Relaxed crystal structures

Ge16O (Cm), no spin, relaxed in r2SCAN:
{"group": "Cm", "cell": {"a": 13.888, "b": 8.054, "c": 8.19, "beta": 124.5}, "sites": [["Ge", "2a", 0, 0, 0], ["Ge", "2a", 0.005, 0, 0.4876], ["Ge", "2a", 0.1277, 0, 0.3644], ["Ge", "2a", 0.1618, 0, 0.9633], ["Ge", "2a", 0.5089, 0, 0.038], ["Ge", "2a", 0.5171, 0, 0.5499], ["Ge", "2a", 0.6345, 0, 0.4091], ["Ge", "2a", 0.6391, 0, 0.9229], ["Ge", "4b", 0.2558, 0.2461, 0.5315], ["Ge", "4b", 0.2712, 0.2573, 0.064], ["Ge", "4b", 0.3792, 0.2455, 0.904], ["Ge", "4b", 0.3916, 0.2505, 0.4275], ["O", "2a", 0.1384, 0, 0.7261]]}

TiFeGe (Pnma), no spin, relaxed in r2SCAN:
{"group": "Pnma", "cell": {"a": 6.1, "b": 3.987, "c": 6.755}, "sites": [["Ti", "4c", -0.0062, 0.25, 0.2165], ["Fe", "4c", 0.1512, 0.25, 0.5564], ["Ge", "4c", 0.2672, 0.25, 0.8938]]}

TiRuGe (Pnma), relaxed in r2SCAN:
{"group": "Pnma", "cell": {"a": 6.166, "b": 4.085, "c": 7.216}, "sites": [["Ti", "4c", 1.0096, 0.25, 0.2025], ["Ru", "4c", 0.1597, 0.25, 0.555], ["Ge", "4c", 0.2634, 0.25, 0.8845]]}
